Relaxed surfaces of RbGaSn3 (I4mm)

Miller indices refer to the conventional cell with roughly a = 5.3 Å, c = 11.2 Å. A slab's termination, or an adsorbate's site, needn't be the most stable one. Unless it was free, the lattice is the bulk crystal's, which may come from another functional.

A (105) slab (12 Ga, 12 Rb and 36 Sn atoms), relaxed in r2SCAN+rVV10 with the first 24 atoms held:
60
Lattice="10.3851 0 0 -2.5963 14.077 0 0 0 27.9503" pbc="T T F"
Rb 2.596 4.501 11.967
Rb 7.789 4.501 11.967
Sn 0 7.372 12.098
Sn 5.193 7.372 12.098
Sn 0 10.356 12.501
Sn 5.193 10.356 12.501
Sn 2.596 7.962 13.505
Sn 7.789 7.962 13.505
Ga 2.596 10.816 13.597
Ga 7.789 10.816 13.597
Rb 0 13.79 13.975
Rb 5.193 13.79 13.975
Sn 0 2.583 14.106
Sn 5.193 2.583 14.106
Sn 0 5.568 14.509
Sn 5.193 5.568 14.509
Sn 2.596 3.173 15.513
Sn 7.789 3.173 15.513
Ga 2.596 6.028 15.606
Ga 7.789 6.028 15.606
Rb 0 9.001 15.984
Rb 5.193 9.001 15.984
Sn 2.596 11.872 16.114
Sn 7.789 11.872 16.114
Rb 7.782 13.891 7.637
Sn 2.609 2.567 7.836
Sn 7.768 2.574 7.837
Sn 2.565 5.444 8.526
Sn 7.787 5.451 8.526
Sn 5.186 3.09 9.398
Sn -0.001 3.188 9.439
Rb 2.594 9.098 9.626
Ga 5.179 5.905 9.68
Ga -0.014 5.995 9.651
Rb 7.789 9.06 9.684
Sn -0.02 12.028 9.923
Sn 5.208 12.026 9.921
Sn 2.6 0.969 10.487
Sn 7.777 0.967 10.487
Sn 2.596 12.712 11.39
Sn 7.785 12.728 11.452
Ga -0.003 1.489 11.652
Ga 5.191 1.464 11.659
Sn 0.002 0.879 16.565
Sn 5.196 0.878 16.651
Sn 0.022 12.869 17.435
Sn 5.171 12.88 17.431
Ga 2.564 1.592 18.035
Ga 7.828 1.601 18.04
Sn 2.6 7.126 18.182
Sn 7.786 7.1 18.203
Rb 0.007 4.306 18.288
Rb 5.186 4.252 18.387
Sn 7.788 10.029 18.486
Sn 2.595 10.068 18.506
Ga -0.004 10.682 19.11
Ga 5.194 10.691 19.106
Sn 0.01 7.933 19.612
Sn 5.184 7.939 19.611
Rb 7.789 13.61 20.082

A (217) slab (9 Ga, 9 Rb and 27 Sn atoms), relaxed in r2SCAN+rVV10 with the first 17 atoms held:
45
Lattice="9.8515 0 0 -1.3685 11.53 0 0 0 27.2376" pbc="T T F"
Sn 9.324 1.107 11.533
Rb 3.011 8.542 11.827
Sn 7.956 4.452 12.179
Sn 5.06 5.277 12.204
Ga -0.554 6.95 12.521
Sn 6.587 7.797 12.825
Rb 1.642 3.703 13.12
Sn 3.691 0.438 13.496
Sn 5.219 11.143 13.472
Ga 7.929 2.11 13.813
Sn 5.219 2.958 14.118
Rb -1.095 10.393 14.412
Sn 3.85 6.303 14.764
Sn 0.954 7.129 14.789
Ga 5.192 8.801 15.106
Sn 2.482 9.648 15.41
Rb 7.388 5.554 15.705
Rb 8.152 11.524 7.762
Sn 0.313 8.206 8.048
Sn 3.115 7.399 8.437
Ga 4.589 9.765 8.591
Rb 6.792 6.605 8.944
Sn 1.947 10.54 8.978
Sn 2.006 2.689 9.467
Sn 8.943 3.399 9.511
Ga 3.313 5.104 10.053
Sn 0.638 5.96 10.19
Rb 5.58 1.813 10.27
Sn -0.544 9.303 10.848
Sn 6.345 10.068 10.84
Ga 2.195 0.374 11.191
Sn 2.561 1.668 16.116
Sn 9.461 2.268 16.092
Ga 4.067 4.077 16.505
Sn 1.188 4.78 16.788
Rb 5.925 0.66 17.251
Ga 0.758 10.716 17.33
Sn -0.276 8.085 17.435
Sn 6.765 8.985 17.382
Sn 9.509 0.036 18.193
Rb 3.313 7.362 18.573
Sn 5.697 4.253 18.708
Sn 8.354 2.926 18.849
Ga 9.132 5.521 18.76
Sn 6.887 6.81 19.495

A (314) slab (8 Ga, 8 Rb and 24 Sn atoms), relaxed in r2SCAN+rVV10 with the first 15 atoms held:
40
Lattice="6.5671 0 0 -2.4613 15.8987 0 0 0 27.8694" pbc="T T F"
Rb 4.517 2.225 12.168
Ga 3.274 5.938 12.8
Sn 1.023 9.911 12.804
Sn 1.262 3.914 12.889
Sn 3.315 11.863 12.889
Rb 0.002 13.567 13.574
Ga 1.221 1.381 14.206
Sn 5.537 5.354 14.21
Sn 1.262 7.306 14.295
Sn 3.315 15.255 14.295
Rb 4.517 9.009 14.98
Sn 3.484 0.796 15.616
Ga 3.274 12.722 15.612
Sn 5.776 2.748 15.701
Sn 1.262 10.697 15.701
Rb 6.315 0.153 7.98
Sn 3.04 1.628 8.631
Ga 4.871 3.555 9.202
Rb 1.927 11.423 9.355
Sn 0.94 3.305 9.946
Sn 3.099 5.411 10.024
Sn -1.301 13.109 9.955
Ga 0.643 15.122 10.148
Rb -0.157 6.926 10.633
Sn 3.288 8.557 11.406
Ga -1.255 10.677 11.437
Sn 2.998 14.473 11.392
Sn 1.149 0.616 11.494
Rb 2.518 4.497 16.231
Ga 1.421 8.154 16.992
Sn -1.018 12.015 16.989
Sn -0.629 6.183 17.087
Sn 1.308 13.959 17.148
Rb -1.834 15.588 18.25
Sn 4.094 1.714 18.399
Ga -0.345 3.662 18.396
Sn 3.688 7.587 18.355
Sn -0.568 9.476 18.573
Sn 1.91 3.058 19.737
Sn 4.096 4.957 19.668

A (101) slab (3 Ga, 3 Rb and 9 Sn atoms), relaxed in r2SCAN+rVV10 with the first 5 atoms held:
15
Lattice="5.1926 0 0 -2.5963 6.032 0 0 0 28.8041" pbc="T T F"
Rb 2.596 3.8 12.637
Sn 2.596 0.256 13.824
Ga 0 1.33 14.335
Sn 0 3.793 15.51
Sn 2.596 5.171 16.167
Rb 2.596 5.857 8.005
Sn 2.596 2.362 9.069
Ga 0 3.418 9.739
Sn 0 5.951 10.828
Sn 0 1.301 11.488
Rb 2.596 1.62 17.253
Sn 0 4.226 18.533
Ga 2.596 5.377 18.974
Sn 0 1.793 20.127
Sn 2.596 3.195 20.785
